Relaxed surfaces of Ag2ZnSiO4 (Pc)

Miller indices refer to the conventional cell with roughly a = 5.4 Å, b = 5.5 Å, c = 8.8 Å, beta = 127.6°. A slab's termination, or an adsorbate's site, needn't be the most stable one. Unless it was free, the lattice is the bulk crystal's, which may come from another functional.

A (010) slab with H2O added as an adsorbate (8 Ag, 2 H, 17 O, 4 Si and 4 Zn atoms), relaxed in r2SCAN with the first 20 atoms held:
35
Lattice="5.4667 0 0 -0.1249 6.9603 0 0 0 23.6366" pbc="T T F"
O 2.238 6.533 5.948
O 1.929 3.838 6.219
Ag 0.046 6.958 6.335
Ag 2.6 1.691 6.436
Zn 0.105 3.65 6.62
O 4.305 5.012 6.604
Si 2.682 5.207 6.747
O 4.994 1.991 7.345
O 2.27 5.346 8.348
Si 5.428 1.691 8.908
O 1.561 1.428 9.025
Ag -0.075 5.23 9.083
O 4.62 0.37 9.425
Ag 2.715 3.363 9.429
Zn 2.591 6.907 9.447
O 5.032 3.024 9.784
O 2.237 6.504 11.353
Zn 5.387 3.426 11.689
O 1.824 3.851 11.711
Ag -0.081 6.843 11.708
Ag 2.68 1.729 12.092
O 4.229 4.909 12.083
Si 2.628 5.179 12.23
O 5.021 1.862 12.795
O 2.255 5.474 13.805
O 1.64 1.525 14.44
Si 0.015 1.751 14.381
Ag 5.332 5.181 14.359
Ag 2.891 3.415 14.721
Zn 2.863 0.094 14.838
O 4.757 0.405 15.031
O 5.079 3.101 15.171
H 0.644 6.871 16.246
O 1.534 6.577 16.546
H 1.435 5.647 16.781

A (010) slab with H2O added as an adsorbate (8 Ag, 2 H, 17 O, 4 Si and 4 Zn atoms), relaxed in r2SCAN with the first 20 atoms held:
35
Lattice="5.4667 0 0 -0.1249 6.9603 0 0 0 23.6366" pbc="T T F"
O 2.238 6.533 5.948
O 1.929 3.838 6.219
Ag 0.046 6.958 6.335
Ag 2.6 1.691 6.436
Zn 0.105 3.65 6.62
O 4.305 5.012 6.604
Si 2.682 5.207 6.747
O 4.994 1.991 7.345
O 2.27 5.346 8.348
Si 5.428 1.691 8.908
O 1.561 1.428 9.025
Ag -0.075 5.23 9.083
O 4.62 0.37 9.425
Ag 2.715 3.363 9.429
Zn 2.591 6.907 9.447
O 5.032 3.024 9.784
O 2.237 6.504 11.353
Zn 5.387 3.426 11.689
O 1.824 3.851 11.711
Ag -0.081 6.843 11.708
Ag 2.68 1.746 12.078
O 4.23 4.908 12.113
Si 2.627 5.17 12.236
O 5.025 1.881 12.789
O 2.213 5.472 13.799
Si 0.008 1.732 14.373
Zn 2.883 0.189 14.52
O 1.629 1.559 14.488
Ag 5.332 5.253 14.453
O 4.698 0.402 14.946
O 5.074 3.076 15.189
Ag 2.921 3.598 15.189
H 0.58 3.559 16.348
O 1.318 4.02 16.855
H 1.457 3.519 17.662

A (010) slab with NH3 added as an adsorbate (8 Ag, 3 H, 1 N, 16 O, 4 Si and 4 Zn atoms), relaxed in r2SCAN with the first 20 atoms held:
36
Lattice="5.4667 0 0 -0.1249 6.9603 0 0 0 23.6366" pbc="T T F"
O 2.238 6.533 5.948
O 1.929 3.838 6.219
Ag 0.046 6.958 6.335
Ag 2.6 1.691 6.436
Zn 0.105 3.65 6.62
O 4.305 5.012 6.604
Si 2.682 5.207 6.747
O 4.994 1.991 7.345
O 2.27 5.346 8.348
Si 5.428 1.691 8.908
O 1.561 1.428 9.025
Ag -0.075 5.23 9.083
O 4.62 0.37 9.425
Ag 2.715 3.363 9.429
Zn 2.591 6.907 9.447
O 5.032 3.024 9.784
O 2.237 6.504 11.353
Zn 5.387 3.426 11.689
O 1.824 3.851 11.711
Ag -0.081 6.843 11.708
Ag 2.69 1.726 12.106
O 4.229 4.909 12.109
Si 2.625 5.179 12.233
O 5.036 1.869 12.807
O 2.226 5.464 13.803
Si 0.029 1.727 14.39
Ag 5.305 5.156 14.432
O 1.657 1.518 14.456
Ag 2.907 3.415 14.686
Zn 2.866 0.059 14.869
O 4.767 0.374 15.01
O 5.082 3.061 15.214
H 0.791 6.773 16.425
N 1.749 6.489 16.647
H 1.737 5.498 16.861
H 2.168 0.031 17.476

A (010) slab (8 Ag, 16 O, 4 Si and 4 Zn atoms), relaxed in r2SCAN with the first 20 atoms held:
32
Lattice="5.4667 0 0 -0.1249 6.9603 0 0 0 23.6366" pbc="T T F"
O 2.238 6.533 5.948
O 1.929 3.838 6.219
Ag 0.046 6.958 6.335
Ag 2.6 1.691 6.436
Zn 0.105 3.65 6.62
O 4.305 5.012 6.604
Si 2.682 5.207 6.747
O 4.994 1.991 7.345
O 2.27 5.346 8.348
Si 5.428 1.691 8.908
O 1.561 1.428 9.025
Ag -0.075 5.23 9.083
O 4.62 0.37 9.425
Ag 2.715 3.363 9.429
Zn 2.591 6.907 9.447
O 5.032 3.024 9.784
O 2.237 6.504 11.353
Zn 5.387 3.426 11.689
O 1.824 3.851 11.711
Ag -0.081 6.843 11.708
Ag 2.722 1.752 12.051
O 4.232 4.909 12.117
Si 2.631 5.171 12.23
O 5.068 1.863 12.785
O 2.198 5.47 13.793
Si 0.013 1.723 14.387
Zn 2.902 0.169 14.517
O 1.636 1.531 14.524
Ag 5.261 5.166 14.71
Ag 2.844 3.478 14.797
O 4.727 0.353 14.915
O 5.033 3.046 15.188
